Relaxed point defects in LiSiAsSe (Pca21)

Each is one defect in a periodic cell, named by the atoms that it adds and removes. Nearby atoms may have rearranged, and its site needn't be the most stable one. Unless it was free, the lattice is the bulk crystal's, which may come from another functional.

Se in place of one Li atom (As16Li15Se17Si16, charge +2, atomic moments summing to 0.6 μB), relaxed in r2SCAN+rVV10:
64
Lattice="-6.6914 -8.325 6.3097 6.6914 -8.325 6.3097 -6.6914 8.325 6.3097" pbc="T T T"
Se 0.24 -2.898 2.287
Si -0.607 -0.974 3.031
Li 2.484 -3.224 3.284
As -0.517 -1.163 5.426
Se -0.171 -5.263 5.506
As -3.81 1.016 5.457
Se -3.738 -2.908 5.654
Si -6.121 -7.301 6.223
Li -2.584 -5.105 6.229
Si -2.755 -0.973 6.199
Si -6.065 0.89 6.18
Li -5.881 5.133 6.169
Si 0.701 -7.148 6.274
Li 4.164 -5.181 6.266
Li -2.587 3.121 6.387
Li 0.796 -3.156 6.472
Li -6.007 -3.218 6.63
Se 0.2 -11.142 8.531
As 3.813 -9.364 8.621
As -6.26 -7.277 8.626
As -2.802 -0.996 8.595
As -6.153 0.964 8.584
As -2.947 -9.366 8.668
As 0.505 -7.199 8.655
Se -3.103 -5.452 8.679
Se 3.561 -5.416 8.679
Se -3.158 2.96 8.776
Se 0.221 -2.996 8.864
Se -6.417 -2.99 9.14
Si -0.681 -9.13 9.323
Li -7.346 3.175 9.34
Si -4.009 -7.365 9.382
Si 2.767 -7.378 9.384
Li -3.929 -3.178 9.361
Si -0.577 -0.983 9.401
Si -7.276 -0.943 9.352
Si -3.911 0.94 9.355
Li 2.626 -11.527 9.517
Li -7.55 -5.218 9.64
Li -0.83 -5.138 9.606
As -0.46 -9.424 11.716
Se -0.166 -13.634 11.806
As -3.858 -7.358 11.77
Se -10.129 -2.967 11.841
Se -3.405 -2.965 11.824
As -0.465 -0.977 11.787
As -7.349 -0.596 11.777
As -10.561 1.019 11.783
As -3.791 1.002 11.752
Se -3.564 -11.293 11.964
Se -6.912 -5.56 12.007
Se -0.275 -5.458 11.985
Se -6.279 -2.687 12.414
Si -2.722 -9.301 12.488
Si -6.089 -7.559 12.533
Si -9.591 -0.961 12.597
Si -2.702 -0.932 12.552
Li -2.663 -5.259 12.733
As -2.818 -9.355 14.902
As -6.149 -7.41 14.91
Se -3.09 -5.406 15.146
Li -7.427 -5.299 15.644
Li -4.053 -11.505 15.735
Si -3.921 -7.406 15.693

Se in place of one Li atom (As16Li15Se17Si16, charge -2, atomic moments summing to 0.6 μB), loosely relaxed in r2SCAN+rVV10:
64
Lattice="-6.6914 -8.325 6.3097 6.6914 -8.325 6.3097 -6.6914 8.325 6.3097" pbc="T T T"
Se 0.279 -2.908 2.408
Si -0.592 -0.944 3.045
Se -3.577 -2.894 5.401
As -3.823 -7.22 5.478
As -0.485 -1.028 5.454
As -3.84 0.991 5.454
Se -0.242 -5.439 5.595
Si 0.561 -7.447 6.218
Si -6.081 -7.133 6.214
Si -2.739 -0.975 6.197
Si -6.079 0.817 6.24
Li -6.294 5.256 6.18
Li 4.079 -5.225 6.274
Li -2.623 -5.064 6.318
Li 0.701 -3.19 6.355
Li -2.604 3.22 6.356
Li -5.779 -3.076 6.474
Se -0.212 -11.289 8.605
As 3.861 -9.399 8.61
As -2.959 -9.225 8.649
As 0.469 -7.362 8.633
As -6.259 -7.241 8.631
As -2.848 -1.107 8.613
As -6.189 0.949 8.63
Se 3.558 -5.442 8.73
Se -3.24 -5.282 8.758
Se -6.491 -2.942 8.817
Se 0.291 -2.93 8.792
Se -3.108 2.839 8.791
Li 2.292 -11.487 9.043
Li -4.019 -11.495 9.435
Si -0.712 -9.294 9.407
Si 2.741 -7.442 9.356
Si -4.027 -7.277 9.386
Si -7.336 -0.963 9.442
Si -3.953 0.851 9.392
Li -7.376 3.164 9.437
Li -0.795 -5.151 9.536
Si -0.595 -0.959 9.458
Li -7.49 -5.151 9.608
Li -4.3 -3.26 10.041
Se -2.146 -3.134 11.434
As -0.515 -9.45 11.79
As -3.876 -7.341 11.79
As -7.304 -1.086 11.839
As -0.524 -0.693 11.824
As -3.86 0.889 11.78
Se -3.629 -11.287 11.916
Se -0.185 -13.446 11.955
Se -0.313 -5.568 11.993
Se -6.88 -5.371 12.004
Se -10.456 -2.897 12.005
Si -2.774 -9.311 12.535
Si -6.132 -7.387 12.538
Si -2.887 -1.181 12.497
Se -4.723 -2.682 12.588
Si -9.565 -0.909 12.559
Li -2.834 -5.155 12.706
As -2.877 -9.323 14.941
As -6.216 -7.346 14.932
Se -3.115 -5.368 15.145
Si -3.97 -7.359 15.705
Li -4.039 -11.505 15.851
Li -7.433 -5.232 15.862

Se in place of one Si atom (As16Li16Se17Si15, charge +2), relaxed in r2SCAN+rVV10:
64
Lattice="-6.6914 -8.325 6.3097 6.6914 -8.325 6.3097 -6.6914 8.325 6.3097" pbc="T T T"
Se 0.276 -2.633 2.314
Li 2.572 -3.199 3.153
Si -0.658 -0.825 3.241
Se -3.599 -2.949 5.52
As -3.804 1.01 5.465
Se -0.266 -5.376 5.563
As -0.505 -1.274 5.572
Si 0.576 -7.331 6.238
Si -2.78 -0.995 6.226
Si -6.061 0.932 6.205
Se -6.015 -7.457 6.266
Li -2.498 3.096 6.298
Li -5.872 5.112 6.254
Li 4.047 -5.28 6.367
Li -2.588 -5.065 6.418
Li 0.952 -3.37 6.443
Li -5.846 -3.176 6.501
Se 0.105 -11.309 8.572
As 0.4 -7.358 8.626
As -2.917 -1 8.606
As -6.225 1.065 8.596
As -2.967 -9.317 8.657
As 3.821 -9.245 8.666
Se 3.202 -5.301 8.67
Se -3.1 2.914 8.71
Se -3.108 -5.375 8.83
Se 0.189 -2.867 8.781
Se -6.359 -2.863 8.914
As -6.329 -6.965 9.176
Li -7.897 -4.729 9.239
Si -0.666 -9.336 9.343
Si -0.673 -0.88 9.304
Li 2.484 -11.447 9.399
Si 2.636 -7.35 9.399
Si -7.285 -0.878 9.41
Si -3.986 0.964 9.356
Li -7.34 3.349 9.397
Si -3.944 -7.315 9.53
Li -0.709 -5.155 9.492
Li -3.977 -3.146 9.568
Se -6.752 -5.847 11.445
As -0.384 -9.408 11.744
As -0.568 -1.099 11.684
As -10.396 1.031 11.69
Se -3.411 -11.369 11.849
As -7.194 -0.954 11.794
As -3.879 1.02 11.757
As -3.725 -7.44 11.895
Se -0.214 -5.415 11.907
Se -10.164 -2.98 11.93
Se -0.243 -13.708 11.999
Se -3.422 -2.938 11.969
Li -5.939 -3.179 12.383
Si -2.608 -9.401 12.531
Si -5.979 -7.69 12.584
Si -9.43 -0.97 12.574
Si -2.774 -0.889 12.586
Li -2.555 -5.222 12.702
As -2.814 -9.376 14.917
As -6.192 -7.244 14.922
Se -3.089 -5.36 15.11
Si -3.894 -7.377 15.6
Li -4.18 -11.374 15.896
Li -7.48 -5.115 15.871

Se in place of one Si atom (As16Li16Se17Si15, charge +1, atomic moments summing to 0.6 μB), loosely relaxed in r2SCAN+rVV10:
64
Lattice="-6.6914 -8.325 6.3097 6.6914 -8.325 6.3097 -6.6914 8.325 6.3097" pbc="T T T"
Se 0.25 -2.734 2.382
Si -0.629 -0.858 3.231
Se -3.559 -2.95 5.476
As -3.8 0.983 5.477
Se -0.209 -5.386 5.625
As -0.468 -1.219 5.586
Se -6.129 -7.417 6.169
Si -2.748 -1.01 6.23
Si -6.062 0.935 6.206
Si 0.599 -7.371 6.256
Li 3.795 -5.202 6.253
Li -2.483 3.08 6.259
Li -5.887 5.086 6.326
Li -2.597 -5.109 6.355
Li 0.881 -3.299 6.443
Li -5.771 -3.053 6.543
Li -7.631 -4.833 8.338
As 0.452 -7.363 8.642
As -2.882 -1.055 8.617
As -6.197 1.074 8.604
As -2.946 -9.269 8.682
As 3.847 -9.267 8.672
Se 3.346 -5.314 8.717
Se -3.036 2.859 8.725
Se -3.118 -5.346 8.789
Se 0.267 -2.885 8.8
Se -6.302 -2.837 8.989
As -6.325 -7.01 9.098
Li 2.494 -11.472 9.32
Li -4.067 -11.524 9.359
Si -0.646 -9.332 9.357
Si 2.699 -7.348 9.398
Li -0.71 -5.157 9.431
Si -7.278 -0.868 9.415
Si -0.641 -0.92 9.351
Si -3.954 0.916 9.357
Si -3.953 -7.278 9.528
Li -7.346 3.3 9.5
Li -3.937 -3.164 9.686
Se -6.833 -5.824 11.411
As -0.558 -1.212 11.714
As -10.455 1.011 11.741
Se -3.557 -11.24 11.805
As -0.412 -9.392 11.764
As -7.231 -0.946 11.799
As -3.862 0.932 11.757
As -3.745 -7.353 11.909
Se -0.189 -5.413 11.863
Se -10.193 -2.976 12.023
Se -3.592 -3.021 12.12
Se -0.436 -13.364 12.174
Li -6.106 -3.232 12.312
Si -2.652 -9.339 12.533
Si -6.009 -7.588 12.602
Si -2.768 -0.992 12.583
Si -9.456 -0.948 12.604
Li -2.495 -5.203 12.749
As -2.81 -9.39 14.927
Se -6.612 -2.981 14.871
As -6.198 -7.24 14.981
Se -3.056 -5.412 15.155
Si -3.904 -7.414 15.661
Li -4.102 -11.429 15.955
Li -7.478 -5.039 16.04

As in place of one Li atom (As17Li15Se16Si16, charge +2), loosely relaxed in r2SCAN+rVV10:
64
Lattice="-6.6914 -8.325 6.3097 6.6914 -8.325 6.3097 -6.6914 8.325 6.3097" pbc="T T T"
Se 0.203 -2.927 2.277
Si -0.597 -0.993 3.05
Li 2.493 -3.199 3.22
As -0.524 -1.2 5.447
As -3.813 1.015 5.476
Se -0.246 -5.21 5.594
Se -3.749 -2.92 5.639
Si -6.136 -7.402 6.23
Si -2.775 -0.99 6.208
Si -6.078 0.926 6.178
Li -5.783 5.127 6.183
Si 0.667 -7.109 6.274
Li -2.668 -5.134 6.29
Li -2.564 3.083 6.383
Li 0.859 -3.158 6.493
Li -6.013 -3.249 6.607
Se 0.274 -11.187 8.503
As -2.894 -9.362 8.644
As -6.227 -7.325 8.625
As -2.83 -0.994 8.608
As -6.162 1.003 8.579
As 3.814 -9.321 8.654
As 0.501 -7.237 8.656
Se -3.097 -5.423 8.747
Se 3.515 -5.38 8.696
Se -3.122 2.968 8.764
Se 0.251 -2.948 8.875
Se -6.449 -2.972 9.114
Si -0.624 -9.205 9.31
Si -3.919 0.968 9.349
Si -3.973 -7.376 9.381
Si 2.751 -7.351 9.407
Li -3.969 -3.17 9.403
Si -0.604 -0.957 9.397
Si -7.274 -0.9 9.365
Li -7.37 3.179 9.432
Li 2.653 -11.531 9.492
Li -7.538 -5.252 9.505
Li -0.762 -5.149 9.548
As -0.438 -9.407 11.727
Se -0.168 -13.718 11.848
As -3.853 -7.38 11.768
Se -9.993 -2.975 11.849
As -0.575 -1.048 11.787
As -7.239 -0.622 11.766
As -10.584 0.974 11.769
As -3.814 1.126 11.75
Se -3.533 -11.287 11.907
Se -6.927 -5.629 11.896
Se -0.266 -5.415 11.956
Se -3.778 -2.839 11.952
As -6.236 -2.912 12.292
Si -2.697 -9.305 12.486
Si -6.079 -7.599 12.54
Li -2.504 -13.454 12.622
Si -9.475 -0.94 12.577
Si -2.805 -0.818 12.596
Li -2.683 -5.24 12.661
As -2.809 -9.352 14.898
As -6.167 -7.372 14.914
Se -3.081 -5.419 15.102
Si -3.924 -7.406 15.675
Li -7.397 -5.217 15.696
Li -4.039 -11.467 15.786

As in place of one Li atom (As17Li15Se16Si16, charge -2), loosely relaxed in r2SCAN+rVV10:
64
Lattice="-6.6914 -8.325 6.3097 6.6914 -8.325 6.3097 -6.6914 8.325 6.3097" pbc="T T T"
Se 0.101 -2.946 2.412
Li 2.519 -3.158 3.115
Si -0.688 -0.957 3.094
As 2.78 -7.155 5.523
Se -3.57 -2.878 5.466
As -0.498 -1.006 5.486
As -3.846 1.035 5.55
Se -0.356 -5.409 5.617
Si 0.52 -7.383 6.248
Li -2.754 -5.173 6.175
Si -2.746 -0.933 6.228
Li -6.331 5.108 6.173
Si -6.184 -7.278 6.257
Si -6.068 0.783 6.305
Li -5.83 -3.187 6.422
Li 0.67 -3.193 6.351
Se 0.157 -11.129 8.524
Se -3.381 -5.436 8.57
As -2.932 -1.038 8.63
As -2.881 -9.324 8.665
As 3.749 -9.202 8.702
As -6.289 -7.328 8.671
As 0.435 -7.233 8.665
As -6.194 0.979 8.675
Se 0.294 -2.972 8.799
Se -6.571 -2.945 8.75
Se -3.083 2.947 8.812
Se 3.623 -5.322 8.852
Li 2.531 -11.441 9.252
Si -0.614 -9.249 9.412
Si -4.041 -7.4 9.37
Si -3.938 0.97 9.435
Si 2.691 -7.262 9.472
Li -0.995 -5.162 9.486
Si -0.691 -1.053 9.463
Si -7.324 -0.955 9.464
Li -7.493 3.122 9.478
Li -7.396 -5.159 9.71
Li -4.261 -3.196 9.687
Se -2.132 -3.342 10.95
As -0.493 -9.484 11.806
As -3.845 -7.328 11.785
As -10.61 0.969 11.805
Se -0.215 -13.587 11.896
Se -3.659 -11.25 11.893
Se -0.314 -5.649 11.941
As -7.214 -1.114 11.853
As -0.624 -0.9 11.852
Se -10.447 -2.942 12.049
Se -6.789 -5.321 12.109
As -4.069 -2.79 12.294
Si -2.76 -9.302 12.544
Si -6.102 -7.382 12.573
Si -9.498 -0.974 12.575
Si -2.901 -0.824 12.619
Li -2.582 -13.381 12.701
Li -9.241 -5.104 12.686
Li -2.682 -5.148 12.697
As -2.86 -9.35 14.947
As -6.27 -7.429 14.967
Se -3.203 -5.451 15.127
Si -4.03 -7.444 15.723
Li -7.311 -5.111 15.698
Li -4.051 -11.456 15.906

As in place of one Li atom (As17Li15Se16Si16, charge -4), loosely relaxed in r2SCAN+rVV10:
64
Lattice="-6.6914 -8.325 6.3097 6.6914 -8.325 6.3097 -6.6914 8.325 6.3097" pbc="T T T"
Se 0.2 -2.87 2.42
Si -0.575 -0.862 3.089
As -0.502 -1.02 5.475
As -3.936 1.017 5.519
Se -0.241 -5.559 5.554
Se -3.68 -2.904 5.698
Si -6.158 -7.289 6.135
Li -2.658 -5.237 6.094
Si -2.764 -0.914 6.211
Li -6.022 5.297 6.25
Si 0.652 -7.511 6.312
Li 4.114 -5.193 6.311
Li 0.73 -3.265 6.306
Li -6.119 -3.042 6.399
Si -6.166 0.884 6.367
Li -2.745 3.168 6.381
As -2.852 -9.262 8.54
As -6.214 -7.233 8.551
Se -3.018 -5.424 8.551
As -2.863 -0.968 8.596
As 3.883 -9.263 8.699
As 0.521 -7.249 8.695
As -6.265 0.861 8.75
Se 3.579 -5.336 8.771
Se -6.588 -2.96 8.839
Se 0.211 -2.948 8.767
Se -3.189 2.927 8.828
Se 0.231 -11.177 8.956
Li -4.16 -3.224 9.152
Si -3.967 -7.325 9.256
Li -4.081 -11.398 9.351
Si 2.768 -7.327 9.436
Si -0.622 -0.951 9.427
Si -4.016 0.928 9.438
Li -7.369 3.108 9.396
Li 2.657 -11.435 9.525
Si -0.667 -9.18 9.47
Li -7.447 -5.151 9.627
Li -0.787 -5.111 9.659
Si -7.425 -1.021 9.768
Se -2.791 -3.179 11.206
As -3.961 -7.262 11.619
As -10.583 0.946 11.726
Se -0.22 -13.587 11.804
Se -3.606 -11.345 11.762
As -0.618 -0.892 11.806
As -3.798 0.92 11.843
As -0.694 -9.298 11.856
Se -10.281 -2.914 11.938
Se -7.048 -5.351 12.057
Se -0.284 -5.422 12.099
As -6.814 -1.383 12.132
Si -9.253 -0.911 12.386
Si -3.017 -9.272 12.485
Si -6.168 -7.333 12.502
Si -2.988 -1.204 12.569
Li -2.757 -5.216 12.672
As -4.733 -2.779 12.931
As -2.846 -9.319 14.832
As -6.195 -7.347 14.91
Se -3.126 -5.402 15.117
Si -3.945 -7.442 15.663
Li -7.441 -5.177 15.667
Li -4.069 -11.38 15.814

As in place of one Li atom (As17Li15Se16Si16, charge +1, atomic moments summing to 0.5 μB), loosely relaxed in r2SCAN+rVV10:
64
Lattice="-6.6914 -8.325 6.3097 6.6914 -8.325 6.3097 -6.6914 8.325 6.3097" pbc="T T T"
Se 0.231 -2.921 2.301
Si -0.593 -0.983 3.038
Li 2.514 -3.199 3.235
As -0.505 -1.201 5.437
As -3.807 1.018 5.464
Se -0.17 -5.241 5.552
Se -3.722 -2.909 5.621
Si -6.103 -7.294 6.219
Si -2.75 -0.977 6.201
Si -6.061 0.887 6.186
Li -5.949 5.167 6.177
Si 0.669 -7.179 6.251
Li 4.139 -5.162 6.284
Li -2.576 -5.086 6.271
Li -2.676 3.189 6.37
Li 0.835 -3.166 6.494
Li -5.988 -3.199 6.593
Se 0.239 -11.203 8.538
As -2.904 -9.358 8.637
As 3.833 -9.332 8.622
As -6.22 -7.302 8.626
As 0.502 -7.249 8.64
As -2.809 -0.999 8.602
As -6.152 0.968 8.591
Se -3.1 -5.429 8.712
Se 3.546 -5.391 8.7
Se -3.129 2.956 8.783
Se 0.221 -2.977 8.868
Se -6.421 -2.99 9.077
Si -0.634 -9.212 9.311
Si -3.971 -7.371 9.382
Si 2.761 -7.367 9.386
Si -0.584 -0.967 9.416
Si -7.266 -0.94 9.388
Si -3.911 0.947 9.37
Li -7.358 3.166 9.399
Li 2.642 -11.507 9.462
Li -3.943 -3.163 9.46
Li -7.522 -5.227 9.566
Li -0.792 -5.164 9.578
As -0.453 -9.417 11.726
Se -0.189 -13.631 11.846
As -3.849 -7.34 11.773
Se -10.223 -2.9 11.849
As -0.477 -0.949 11.798
As -7.293 -0.682 11.785
As -3.797 1.019 11.767
As -10.548 1.068 11.78
Se -3.557 -11.266 11.932
Se -3.473 -2.936 11.896
Se -7.028 -5.648 11.97
Se -0.251 -5.458 11.967
As -6.463 -2.981 12.346
Si -2.707 -9.284 12.495
Si -6.078 -7.596 12.54
Si -2.72 -0.94 12.545
Si -9.538 -0.908 12.562
Li -2.634 -5.201 12.683
As -2.802 -9.343 14.909
As -6.147 -7.395 14.916
Se -3.081 -5.404 15.101
Li -4.053 -11.472 15.744
Si -3.908 -7.391 15.693
Li -7.398 -5.238 15.684

As in place of one Li atom (As17Li15Se16Si16, charge -1, atomic moments summing to 0.5 μB), loosely relaxed in r2SCAN+rVV10:
64
Lattice="-6.6914 -8.325 6.3097 6.6914 -8.325 6.3097 -6.6914 8.325 6.3097" pbc="T T T"
Se 0.176 -2.923 2.442
Si -0.65 -0.947 3.101
Li 2.567 -3.198 3.187
As 2.755 -7.001 5.51
As -0.506 -1.021 5.496
As -3.837 1.019 5.534
Se -0.374 -5.312 5.605
Se -3.629 -2.881 5.569
Li -2.786 -5.203 6.092
Si -6.197 -7.34 6.231
Si 0.488 -7.277 6.241
Si -2.75 -0.942 6.258
Si -6.06 0.831 6.3
Li -6.144 5.157 6.272
Li -5.947 -3.164 6.403
Li 0.695 -3.167 6.397
Se -3.202 -5.521 8.519
Se 0.161 -11.171 8.572
As -6.271 -7.311 8.645
As -2.888 -9.368 8.652
As 3.785 -9.275 8.67
As 0.432 -7.236 8.665
As -2.916 -1.027 8.663
As -6.196 0.979 8.677
Se -3.102 2.938 8.713
Se 0.224 -2.968 8.836
Se -6.546 -2.948 8.79
Se 3.616 -5.392 8.856
Si -4.013 -7.42 9.341
Li 2.477 -11.437 9.43
Si -0.621 -9.263 9.38
Li -4.151 -3.327 9.417
Si -0.669 -1.002 9.44
Si -3.941 0.995 9.43
Si 2.688 -7.341 9.453
Si -7.323 -0.948 9.462
Li -7.47 3.152 9.456
Li -0.924 -5.142 9.565
Li -7.407 -5.17 9.689
Se -2.514 -3.542 11.295
As -0.505 -9.414 11.783
As -3.872 -7.388 11.755
As -7.205 -1.017 11.848
As -0.676 -0.956 11.841
As -10.634 0.925 11.782
Se -0.203 -13.643 11.865
Se -3.624 -11.3 11.941
Se -0.226 -5.552 11.985
Se -10.355 -2.954 11.967
Se -6.747 -5.306 12.066
As -4.368 -2.488 12.204
Si -2.765 -9.32 12.531
Si -6.117 -7.378 12.547
Li -9.198 -5.123 12.607
Si -9.482 -0.982 12.561
Si -2.935 -0.664 12.602
Li -2.501 -13.359 12.767
Li -2.615 -5.454 12.775
As -2.857 -9.333 14.934
As -6.255 -7.388 14.945
Se -3.207 -5.396 15.162
Si -4.017 -7.421 15.705
Li -7.375 -5.119 15.703
Li -4.071 -11.475 15.832

Li in place of one Se atom (As16Li17Se15Si16, charge +1), loosely relaxed in r2SCAN+rVV10:
64
Lattice="-6.6914 -8.325 6.3097 6.6914 -8.325 6.3097 -6.6914 8.325 6.3097" pbc="T T T"
Se 0.089 -3.002 2.455
Li 2.514 -3.144 3.082
Si -0.624 -1 3.124
As -0.529 -0.976 5.527
As -3.899 1.07 5.492
Se -0.241 -5.395 5.736
Se -3.672 -2.901 5.702
Si 0.53 -7.451 6.209
Si -2.798 -0.879 6.24
Si -6.091 -7.306 6.308
Li -2.635 -5.185 6.281
Li 3.917 -5.109 6.315
Si -6.15 1.027 6.259
Li -6.074 5.233 6.327
Li -2.642 3.21 6.432
Li 0.715 -3.153 6.451
Li -5.096 -3.472 7.871
As -2.854 -9.31 8.626
As 0.467 -7.439 8.612
As -2.928 -0.932 8.627
As -6.297 0.988 8.648
As 3.83 -9.243 8.661
As -6.193 -7.395 8.691
Se -3.28 -5.319 8.714
Se 3.396 -5.296 8.752
Se 0.217 -11.353 8.913
Se 0.021 -2.895 8.875
Se -3.074 2.943 8.872
Si -7.116 -1.254 9.212
Li -0.745 -5.36 9.32
Li 2.753 -11.477 9.419
Si -0.636 -9.319 9.449
Si -3.955 -7.368 9.44
Si 2.691 -7.314 9.411
Si -0.678 -0.811 9.394
Si -4.049 1.001 9.396
Li -7.61 -5.373 9.455
Li 2.452 -3.092 9.592
Li -7.438 3.095 9.635
Li -2.471 -3.22 9.841
Li 0.632 -11.43 11.366
As -7.224 -1.067 11.705
Se -3.663 -11.199 11.84
As -0.579 -9.256 11.847
As -3.867 -7.255 11.829
Se -0.262 -5.348 11.805
As -0.56 -0.87 11.795
As -10.561 1.014 11.776
As -3.919 1.026 11.797
Se -6.99 -5.322 11.862
Se -10.36 -2.924 12.002
Se -3.645 -2.887 11.964
Se -0.232 -13.529 12.379
Si -6.142 -7.288 12.532
Si -9.444 -0.951 12.517
Si -2.836 -9.263 12.579
Si -2.804 -0.899 12.572
Li -2.584 -5.1 12.711
Li -6.027 -3.152 12.743
As -6.17 -7.238 14.948
As -2.82 -9.4 14.952
Se -3.079 -5.432 15.111
Si -3.914 -7.427 15.692
Li -7.472 -5.238 16.135

Li in place of one Se atom (As16Li17Se15Si16, charge +3), loosely relaxed in r2SCAN+rVV10:
64
Lattice="-6.6914 -8.325 6.3097 6.6914 -8.325 6.3097 -6.6914 8.325 6.3097" pbc="T T T"
Se 0.106 -3.009 2.43
Li 2.498 -3.186 3.128
Si -0.624 -1.025 3.137
As -0.531 -0.987 5.534
As -3.874 1.053 5.512
Se -3.609 -2.94 5.605
Se -0.179 -5.356 5.814
Si -6.155 1.049 6.141
Li -2.58 -5.215 6.22
Si -2.8 -0.921 6.25
Si 0.613 -7.388 6.289
Si -6.127 -7.337 6.347
Li 3.938 -5.085 6.333
Li -6.063 5.205 6.298
Li -2.615 3.183 6.434
Li 0.733 -3.084 6.473
Li -4.984 -4.04 7.517
As -2.956 -1.008 8.645
As -6.164 1.102 8.571
As -2.883 -9.346 8.681
As 3.835 -9.276 8.682
As 0.491 -7.466 8.651
As -6.198 -7.417 8.713
Se -3.204 -5.385 8.674
Se 3.365 -5.327 8.742
Se 0.186 -11.355 8.855
Se 0.085 -2.837 8.88
Se -3.079 2.922 8.859
Li -0.653 -5.296 9.063
Li 2.741 -11.515 9.31
Si -3.958 -7.378 9.444
Si 2.711 -7.35 9.433
Si -0.705 -0.801 9.405
Si -0.647 -9.338 9.451
Li -7.667 -5.464 9.451
Si -7.591 -0.375 9.526
Si -3.951 0.967 9.458
Li 2.441 -3.201 9.675
Li -7.441 3.207 9.737
Li -2.44 -3.315 9.888
Li 0.692 -11.442 11.307
Se -0.276 -5.35 11.698
As -7.27 -0.951 11.747
As -3.87 -7.197 11.824
Se -6.998 -5.331 11.825
As -0.554 -0.892 11.801
As -10.608 1.011 11.813
As -3.859 1.017 11.837
Se -3.651 -11.171 11.893
As -0.558 -9.289 11.87
Se -10.325 -2.942 12.023
Se -3.649 -2.891 11.974
Se -0.213 -13.536 12.368
Si -2.829 -9.207 12.529
Si -6.154 -7.29 12.519
Si -9.533 -0.954 12.598
Si -2.777 -0.928 12.609
Li -2.559 -5.072 12.732
Li -6.007 -3.213 12.694
As -2.923 -9.39 14.941
As -6.264 -7.201 14.94
Se -3.041 -5.49 15.14
Si -4.046 -7.386 15.74
Li -7.502 -5.18 16.146

Li in place of one Se atom (As16Li17Se15Si16, charge -1), loosely relaxed in r2SCAN+rVV10:
64
Lattice="-6.6914 -8.325 6.3097 6.6914 -8.325 6.3097 -6.6914 8.325 6.3097" pbc="T T T"
Se 0.184 -2.993 2.596
Si -0.58 -0.959 3.12
As -0.471 -0.914 5.516
As -3.823 1.005 5.459
Se -0.266 -5.489 5.617
Se -3.418 -2.978 5.578
Si 0.547 -7.523 6.153
Si -6.088 -7.332 6.247
Si -2.729 -0.947 6.23
Li 3.796 -5.3 6.284
Li 0.733 -3.174 6.287
Si -6.05 0.967 6.282
Li -2.632 3.22 6.343
Li -6.063 5.221 6.449
Li -2.611 -5.219 6.468
As -2.787 -9.269 8.583
As 3.884 -9.226 8.607
As 0.511 -7.325 8.576
As -2.929 -1.03 8.621
As -6.209 0.822 8.646
As -6.125 -7.386 8.653
Se 0.233 -2.868 8.749
As -9.206 -0.942 8.737
Se 3.553 -5.231 8.805
Se -3.127 2.987 8.784
Se -3.201 -5.29 8.894
Se 0.35 -11.262 8.986
Si -6.656 -1.487 9.263
Si -3.969 0.978 9.33
Li 2.86 -11.412 9.414
Si -0.571 -9.24 9.447
Si 2.757 -7.292 9.364
Si -0.666 -0.902 9.359
Li -4.056 -11.406 9.46
Si -3.891 -7.355 9.45
Li -0.738 -5.125 9.478
Li -7.527 2.993 9.494
Li -7.497 -5.484 9.606
Li -4.404 -3.027 9.591
Li 0.857 -11.5 11.522
As -7.138 -1.181 11.68
As -3.907 0.925 11.732
As -0.518 -9.282 11.85
As -0.521 -0.934 11.764
As -10.57 1.055 11.75
Se -3.492 -11.227 11.927
As -3.857 -7.293 11.862
Se -0.165 -5.381 11.916
Se -6.905 -5.242 11.944
Se -3.514 -2.98 11.964
Se -10.398 -2.889 12.016
Se -0.377 -13.614 12.186
Si -2.751 -0.958 12.522
Si -9.417 -0.918 12.46
Si -6.141 -7.256 12.62
Si -2.753 -9.212 12.706
Li -2.525 -5.201 12.691
Li -5.852 -3.133 12.863
Li -1.404 -11.586 13.734
As -6.367 -7.222 14.994
Se -3.214 -5.377 15.053
Si -4.021 -7.435 15.625
Li -4.077 -11.234 15.864
Li -7.524 -5.111 15.978

Li in place of one Se atom (As16Li17Se15Si16, charge +2, atomic moments summing to 0.4 μB), relaxed in r2SCAN+rVV10:
64
Lattice="-6.6914 -8.325 6.3097 6.6914 -8.325 6.3097 -6.6914 8.325 6.3097" pbc="T T T"
Se 0.088 -2.999 2.447
Li 2.494 -3.182 3.106
Si -0.625 -1.003 3.132
As -0.525 -0.973 5.532
As -3.886 1.05 5.502
Se -3.61 -2.942 5.636
Se -0.174 -5.37 5.765
Si 0.575 -7.423 6.248
Si -2.797 -0.911 6.248
Si -6.15 1.054 6.215
Si -6.098 -7.32 6.324
Li -2.555 -5.212 6.26
Li 3.927 -5.096 6.337
Li -6.068 5.23 6.321
Li -2.634 3.2 6.429
Li 0.744 -3.108 6.461
Li -4.987 -4.037 7.551
As 0.469 -7.457 8.634
As -2.962 -0.965 8.637
As -6.257 1.146 8.622
As -2.873 -9.353 8.654
As 3.835 -9.244 8.666
As -6.186 -7.401 8.701
Se -3.185 -5.393 8.703
Se 3.355 -5.3 8.751
Se 0.21 -11.357 8.901
Se 0.017 -2.866 8.86
Se -3.065 2.936 8.868
Li -0.661 -5.325 9.231
Li 2.757 -11.487 9.35
Si 2.691 -7.328 9.422
Si -7.361 -0.81 9.368
Si -0.709 -0.798 9.393
Si -4.018 0.997 9.417
Si -0.647 -9.335 9.464
Si -3.949 -7.398 9.452
Li -7.679 -5.459 9.489
Li 2.409 -3.133 9.635
Li -7.499 3.197 9.713
Li -2.468 -3.265 9.849
Li 0.678 -11.415 11.331
Se -0.251 -5.331 11.748
As -7.246 -1.019 11.748
As -3.875 -7.234 11.835
As -0.553 -0.875 11.79
As -10.573 1.03 11.79
As -3.887 1.025 11.811
Se -3.642 -11.186 11.854
As -0.566 -9.259 11.875
Se -6.991 -5.311 11.854
Se -10.347 -2.924 12.008
Se -3.643 -2.886 11.971
Se -0.213 -13.52 12.39
Si -6.156 -7.278 12.533
Si -2.833 -9.237 12.564
Si -9.489 -0.944 12.556
Si -2.788 -0.908 12.584
Li -2.558 -5.089 12.7
Li -6.013 -3.158 12.729
As -6.231 -7.21 14.948
As -2.92 -9.389 14.953
Se -3.075 -5.459 15.095
Si -3.99 -7.398 15.711
Li -7.488 -5.195 16.157
